Relaxed structures from a DFT study of the etch step (*Si)2(*SiCl)Si• + HBr(g) → (*Si)2(*SiCl)SiBr + H(g) (the dangling bond taking Br from HBr) on Si(100)-(2×1), with one Cl on each dimer atom

They can include metastable forms and reference structures, such as a clean host or a free molecule. Learned potentials proposed many of the starting structures, and made any amorphous part.

A slab (Cl7H16Si56, net moment 1 μB), relaxed in r2SCAN+rVV10 with the first 32 atoms held:
79
Lattice="10.8715 0 0 0 10.8715 0 0 0 22.5" pbc="T T F"
H 0.805 0.805 6.004
H 6.24 0.804 6
H 1.913 1.913 6.004
H 7.35 1.914 6
H 3.523 3.523 6.004
H 8.958 3.522 6
H 4.63 4.63 6.004
H 10.068 4.632 6
H 0.804 6.24 6
H 6.241 6.241 6.004
H 1.914 7.35 6
H 7.348 7.348 6.004
H 3.522 8.958 6
H 8.959 8.959 6.004
H 4.632 10.068 6
H 10.066 10.066 6.004
Si 0 0 6.927
Si 5.436 0 6.927
Si 2.718 2.718 6.927
Si 8.154 2.718 6.927
Si 0 5.436 6.927
Si 5.436 5.436 6.927
Si 2.718 8.154 6.927
Si 8.154 8.154 6.927
Si 4.077 1.359 8.286
Si 9.513 1.359 8.286
Si 1.359 4.077 8.286
Si 6.795 4.077 8.286
Si 4.077 6.795 8.286
Si 9.513 6.795 8.286
Si 1.359 9.513 8.286
Si 6.795 9.513 8.286
Si 8.13 0.023 9.643
Si 5.455 2.699 9.645
Si 10.851 2.738 9.642
Si 8.178 5.413 9.642
Si 2.696 5.457 9.642
Si 0.02 8.134 9.643
Si 5.415 8.175 9.642
Si 2.741 10.847 9.642
Si 1.359 1.356 10.92
Si 4.074 4.079 10.927
Si 6.798 6.795 10.919
Si 9.51 9.515 10.924
Si 6.793 1.36 11.078
Si 9.513 4.073 11.077
Si 1.358 6.796 11.075
Si 4.08 9.512 11.077
Si 10.869 0.003 12.245
Si 2.714 2.718 12.244
Si 5.436 5.439 12.243
Si 8.15 8.156 12.244
Si 5.436 0.002 12.478
Si 8.152 2.718 12.478
Si 0 5.435 12.47
Si 2.718 8.153 12.47
Si 9.576 1.293 13.733
Si 4.008 1.427 13.724
Si 1.425 4.017 13.724
Si 6.726 4.146 13.724
Si 4.137 6.728 13.724
Si 9.445 6.859 13.718
Si 6.861 9.449 13.732
Si 1.295 9.58 13.719
Si 2.212 0.504 14.935
Si 0.505 2.22 14.936
Si 4.925 3.228 14.937
Si 3.23 4.924 14.908
Si 7.649 5.942 14.935
Si 5.933 7.649 14.936
Si 10.376 8.649 14.929
Si 8.664 10.361 14.945
Cl 2.706 0.008 16.872
Cl 0.04 2.738 16.876
Cl 5.461 2.693 16.856
Cl 8.147 5.448 16.872
Cl 0.03 8.122 16.852
Cl 5.413 8.115 16.875
Cl 8.181 10.843 16.888

A slab (Cl7H16Si56, net moment 1 μB), relaxed in r2SCAN+rVV10 with the first 32 atoms held:
79
Lattice="10.8715 0 0 0 10.8715 0 0 0 27.5" pbc="T T F"
H 0.805 0.805 6.004
H 6.24 0.804 6
H 1.913 1.913 6.004
H 7.35 1.914 6
H 3.523 3.523 6.004
H 8.958 3.522 6
H 4.63 4.63 6.004
H 10.068 4.632 6
H 0.804 6.24 6
H 6.241 6.241 6.004
H 1.914 7.35 6
H 7.348 7.348 6.004
H 3.522 8.958 6
H 8.959 8.959 6.004
H 4.632 10.068 6
H 10.066 10.066 6.004
Si 0 0 6.927
Si 5.436 0 6.927
Si 2.718 2.718 6.927
Si 8.154 2.718 6.927
Si 0 5.436 6.927
Si 5.436 5.436 6.927
Si 2.718 8.154 6.927
Si 8.154 8.154 6.927
Si 4.077 1.359 8.286
Si 9.513 1.359 8.286
Si 1.359 4.077 8.286
Si 6.795 4.077 8.286
Si 4.077 6.795 8.286
Si 9.513 6.795 8.286
Si 1.359 9.513 8.286
Si 6.795 9.513 8.286
Si 8.131 0.023 9.643
Si 5.456 2.698 9.644
Si 10.85 2.738 9.642
Si 8.177 5.413 9.642
Si 2.696 5.457 9.642
Si 0.02 8.134 9.643
Si 5.415 8.175 9.642
Si 2.741 10.848 9.642
Si 1.358 1.356 10.92
Si 4.075 4.079 10.925
Si 6.797 6.795 10.92
Si 9.51 9.515 10.924
Si 6.794 1.36 11.078
Si 9.513 4.073 11.077
Si 1.358 6.796 11.074
Si 4.08 9.512 11.077
Si 10.868 0.004 12.245
Si 2.715 2.718 12.243
Si 5.436 5.438 12.243
Si 8.15 8.157 12.245
Si 5.436 0.002 12.477
Si 8.152 2.718 12.477
Si -0.001 5.436 12.47
Si 2.717 8.154 12.47
Si 9.576 1.293 13.732
Si 4.008 1.427 13.724
Si 1.423 4.016 13.723
Si 6.727 4.146 13.725
Si 4.138 6.73 13.723
Si 9.445 6.859 13.719
Si 6.86 9.45 13.732
Si 1.294 9.58 13.719
Si 2.212 0.504 14.935
Si 0.505 2.219 14.935
Si 4.928 3.226 14.937
Si 3.231 4.922 14.902
Si 7.649 5.942 14.935
Si 5.934 7.649 14.935
Si 10.376 8.649 14.929
Si 8.664 10.361 14.945
Cl 2.706 0.008 16.872
Cl 0.04 2.74 16.875
Cl 5.46 2.694 16.858
Cl 8.145 5.448 16.872
Cl 0.03 8.123 16.853
Cl 5.412 8.114 16.875
Cl 8.179 10.845 16.886

A slab (BrCl7H17Si56), relaxed in r2SCAN+rVV10 with the first 32 atoms held:
81
Lattice="10.8715 0 0 0 10.8715 0 0 0 27.5" pbc="T T F"
H 0.805 0.805 6.004
H 6.24 0.804 6
H 1.913 1.913 6.004
H 7.35 1.914 6
H 3.523 3.523 6.004
H 8.958 3.522 6
H 4.63 4.63 6.004
H 10.068 4.632 6
H 0.804 6.24 6
H 6.241 6.241 6.004
H 1.914 7.35 6
H 7.348 7.348 6.004
H 3.522 8.958 6
H 8.959 8.959 6.004
H 4.632 10.068 6
H 10.066 10.066 6.004
Si 0 0 6.927
Si 5.436 0 6.927
Si 2.718 2.718 6.927
Si 8.154 2.718 6.927
Si 0 5.436 6.927
Si 5.436 5.436 6.927
Si 2.718 8.154 6.927
Si 8.154 8.154 6.927
Si 4.077 1.359 8.286
Si 9.513 1.359 8.286
Si 1.359 4.077 8.286
Si 6.795 4.077 8.286
Si 4.077 6.795 8.286
Si 9.513 6.795 8.286
Si 1.359 9.513 8.286
Si 6.795 9.513 8.286
Si 8.135 0.019 9.641
Si 5.453 2.701 9.642
Si 10.853 2.736 9.638
Si 8.172 5.416 9.637
Si 2.7 5.453 9.641
Si 0.018 8.135 9.641
Si 5.417 8.172 9.638
Si 2.737 10.853 9.637
Si 1.349 1.348 10.923
Si 4.075 4.078 10.934
Si 6.805 6.804 10.923
Si 9.512 9.513 10.926
Si 6.793 1.36 11.067
Si 9.511 4.075 11.061
Si 1.36 6.793 11.066
Si 4.079 9.514 11.061
Si 2.714 2.714 12.227
Si 5.44 5.438 12.227
Si 8.158 8.158 12.231
Si 10.868 10.867 12.231
Si 10.857 5.443 12.448
Si 2.711 8.168 12.448
Si 8.165 2.711 12.453
Si 5.442 10.86 12.453
Si 9.574 1.28 13.71
Si 3.987 1.384 13.693
Si 1.375 3.986 13.688
Si 6.77 4.166 13.693
Si 4.168 6.778 13.687
Si 9.447 6.867 13.709
Si 6.873 9.451 13.71
Si 1.286 9.578 13.709
Si 4.923 3.231 14.75
Si 3.252 4.902 14.683
Si 2.196 0.495 14.912
Si 0.492 2.191 14.91
Si 7.659 5.957 14.912
Si 5.962 7.662 14.91
Si 10.369 8.656 14.901
Si 8.664 10.361 14.909
Cl 8.124 0.028 16.835
Cl 0.006 2.723 16.849
Cl 0.052 8.101 16.823
Cl 5.431 8.146 16.849
Cl 2.727 0.021 16.854
Cl 5.237 2.916 16.888
Cl 8.132 5.427 16.855
Br 2.927 5.227 17.103
H 4.054 4.1 17.225

A slab (BrCl7H17Si56, net moment 1 μB), relaxed in r2SCAN+rVV10 with the first 32 atoms held:
81
Lattice="10.8715 0 0 0 10.8715 0 0 0 27.5" pbc="T T F"
H 0.805 0.805 6.004
H 6.24 0.804 6
H 1.913 1.913 6.004
H 7.35 1.914 6
H 3.523 3.523 6.004
H 8.958 3.522 6
H 4.63 4.63 6.004
H 10.068 4.632 6
H 0.804 6.24 6
H 6.241 6.241 6.004
H 1.914 7.35 6
H 7.348 7.348 6.004
H 3.522 8.958 6
H 8.959 8.959 6.004
H 4.632 10.068 6
H 10.066 10.066 6.004
Si 0 0 6.927
Si 5.436 0 6.927
Si 2.718 2.718 6.927
Si 8.154 2.718 6.927
Si 0 5.436 6.927
Si 5.436 5.436 6.927
Si 2.718 8.154 6.927
Si 8.154 8.154 6.927
Si 4.077 1.359 8.286
Si 9.513 1.359 8.286
Si 1.359 4.077 8.286
Si 6.795 4.077 8.286
Si 4.077 6.795 8.286
Si 9.513 6.795 8.286
Si 1.359 9.513 8.286
Si 6.795 9.513 8.286
Si 8.13 0.024 9.644
Si 5.455 2.699 9.645
Si 10.851 2.738 9.642
Si 8.179 5.412 9.641
Si 2.696 5.458 9.643
Si 0.019 8.135 9.644
Si 5.416 8.174 9.642
Si 2.741 10.847 9.641
Si 1.359 1.355 10.918
Si 4.074 4.08 10.928
Si 6.8 6.795 10.917
Si 9.509 9.517 10.927
Si 6.793 1.361 11.08
Si 9.513 4.073 11.077
Si 1.356 6.796 11.075
Si 4.08 9.512 11.077
Si 10.868 0.007 12.246
Si 2.712 2.718 12.242
Si 5.437 5.442 12.242
Si 8.148 8.156 12.246
Si 5.432 0.003 12.478
Si 8.152 2.72 12.479
Si 10.87 5.436 12.471
Si 2.716 8.156 12.47
Si 9.576 1.297 13.737
Si 4.006 1.43 13.724
Si 1.427 4.02 13.722
Si 6.723 4.146 13.724
Si 4.13 6.722 13.717
Si 9.444 6.86 13.72
Si 6.858 9.452 13.733
Si 1.293 9.582 13.72
Si 2.211 0.508 14.935
Si 0.507 2.226 14.937
Si 4.918 3.235 14.934
Si 3.225 4.926 14.911
Si 7.648 5.94 14.934
Si 5.929 7.642 14.922
Si 10.375 8.651 14.931
Si 8.663 10.362 14.945
Cl 2.706 0.009 16.874
Cl 5.459 2.7 16.853
Cl 0.053 2.756 16.881
Cl 8.136 5.456 16.877
Cl 0.03 8.126 16.853
Cl 5.408 8.113 16.88
Cl 8.177 10.845 16.889
H 3.722 6.427 17.942
Br 2.705 5.467 18.225

A slab (BrCl7H17Si56, net moment 1 μB), relaxed in r2SCAN+rVV10 with the first 32 atoms held:
81
Lattice="10.8715 0 0 0 10.8715 0 0 0 27.5" pbc="T T F"
H 0.805 0.805 6.004
H 6.24 0.804 6
H 1.913 1.913 6.004
H 7.35 1.914 6
H 3.523 3.523 6.004
H 8.958 3.522 6
H 4.63 4.63 6.004
H 10.068 4.632 6
H 0.804 6.24 6
H 6.241 6.241 6.004
H 1.914 7.35 6
H 7.348 7.348 6.004
H 3.522 8.958 6
H 8.959 8.959 6.004
H 4.632 10.068 6
H 10.066 10.066 6.004
Si 0 0 6.927
Si 5.436 0 6.927
Si 2.718 2.718 6.927
Si 8.154 2.718 6.927
Si 0 5.436 6.927
Si 5.436 5.436 6.927
Si 2.718 8.154 6.927
Si 8.154 8.154 6.927
Si 4.077 1.359 8.286
Si 9.513 1.359 8.286
Si 1.359 4.077 8.286
Si 6.795 4.077 8.286
Si 4.077 6.795 8.286
Si 9.513 6.795 8.286
Si 1.359 9.513 8.286
Si 6.795 9.513 8.286
Si 8.13 0.024 9.644
Si 5.454 2.699 9.645
Si 10.851 2.738 9.641
Si 8.179 5.413 9.641
Si 2.696 5.458 9.643
Si 0.018 8.135 9.644
Si 5.416 8.174 9.641
Si 2.741 10.847 9.641
Si 1.359 1.355 10.917
Si 4.074 4.079 10.928
Si 6.799 6.796 10.918
Si 9.508 9.516 10.926
Si 6.793 1.361 11.08
Si 9.513 4.073 11.077
Si 1.356 6.796 11.075
Si 4.081 9.512 11.076
Si 10.867 0.007 12.244
Si 2.709 2.719 12.242
Si 5.435 5.443 12.242
Si 8.146 8.158 12.246
Si 5.432 0.003 12.478
Si 8.15 2.721 12.479
Si 10.869 5.436 12.471
Si 2.715 8.156 12.468
Si 9.574 1.297 13.735
Si 4.005 1.431 13.723
Si 1.426 4.02 13.722
Si 6.721 4.146 13.723
Si 4.129 6.726 13.72
Si 9.442 6.861 13.719
Si 6.856 9.452 13.735
Si 1.292 9.583 13.717
Si 2.21 0.506 14.933
Si 0.506 2.225 14.935
Si 4.916 3.235 14.934
Si 3.225 4.925 14.905
Si 7.645 5.941 14.934
Si 5.927 7.644 14.926
Si 10.374 8.65 14.928
Si 8.663 10.362 14.945
Cl 2.705 0.005 16.871
Cl 0.048 2.745 16.883
Cl 5.455 2.7 16.854
Cl 8.135 5.456 16.877
Cl 0.031 8.123 16.851
Cl 5.413 8.113 16.885
Cl 8.182 10.842 16.891
H 3.699 6.325 18.103
Br 2.674 5.341 18.217

A slab (BrCl7H16Si56), relaxed in r2SCAN+rVV10 with the first 32 atoms held:
80
Lattice="10.8715 0 0 0 10.8715 0 0 0 27.5" pbc="T T F"
H 0.805 0.805 6.004
H 6.24 0.804 6
H 1.913 1.913 6.004
H 7.35 1.914 6
H 3.523 3.523 6.004
H 8.958 3.522 6
H 4.63 4.63 6.004
H 10.068 4.632 6
H 0.804 6.24 6
H 6.241 6.241 6.004
H 1.914 7.35 6
H 7.348 7.348 6.004
H 3.522 8.958 6
H 8.959 8.959 6.004
H 4.632 10.068 6
H 10.066 10.066 6.004
Si 0 0 6.927
Si 5.436 0 6.927
Si 2.718 2.718 6.927
Si 8.154 2.718 6.927
Si 0 5.436 6.927
Si 5.436 5.436 6.927
Si 2.718 8.154 6.927
Si 8.154 8.154 6.927
Si 4.077 1.359 8.286
Si 9.513 1.359 8.286
Si 1.359 4.077 8.286
Si 6.795 4.077 8.286
Si 4.077 6.795 8.286
Si 9.513 6.795 8.286
Si 1.359 9.513 8.286
Si 6.795 9.513 8.286
Si 8.132 0.022 9.643
Si 5.456 2.697 9.643
Si 10.85 2.74 9.643
Si 8.176 5.414 9.642
Si 2.696 5.458 9.643
Si 0.022 8.131 9.642
Si 5.414 8.175 9.643
Si 2.739 10.85 9.642
Si 1.358 1.358 10.921
Si 4.076 4.077 10.924
Si 6.795 6.794 10.922
Si 9.513 9.512 10.921
Si 6.794 1.36 11.076
Si 9.513 4.078 11.077
Si 1.359 6.794 11.078
Si 4.075 9.511 11.077
Si 2.715 2.718 12.245
Si 5.436 5.438 12.245
Si 8.155 8.153 12.243
Si 0 10.87 12.243
Si 5.433 0.001 12.471
Si 8.153 2.72 12.471
Si 0 5.436 12.477
Si 2.717 8.153 12.476
Si 9.577 1.295 13.719
Si 4.009 1.424 13.723
Si 1.424 4.01 13.728
Si 6.729 4.144 13.724
Si 4.142 6.729 13.728
Si 9.447 6.861 13.728
Si 6.858 9.447 13.718
Si 1.291 9.577 13.727
Si 2.212 0.504 14.937
Si 0.499 2.212 14.938
Si 4.935 3.217 14.936
Si 3.224 4.929 14.937
Si 7.649 5.94 14.939
Si 5.941 7.653 14.937
Si 10.361 8.663 14.939
Si 8.651 10.373 14.93
Cl 2.709 0.009 16.873
Cl 5.441 2.714 16.866
Cl 10.857 2.693 16.873
Cl 8.145 5.441 16.875
Cl 5.461 8.166 16.872
Cl 10.835 8.187 16.885
Cl 8.151 10.87 16.864
Br 2.692 5.459 17.03
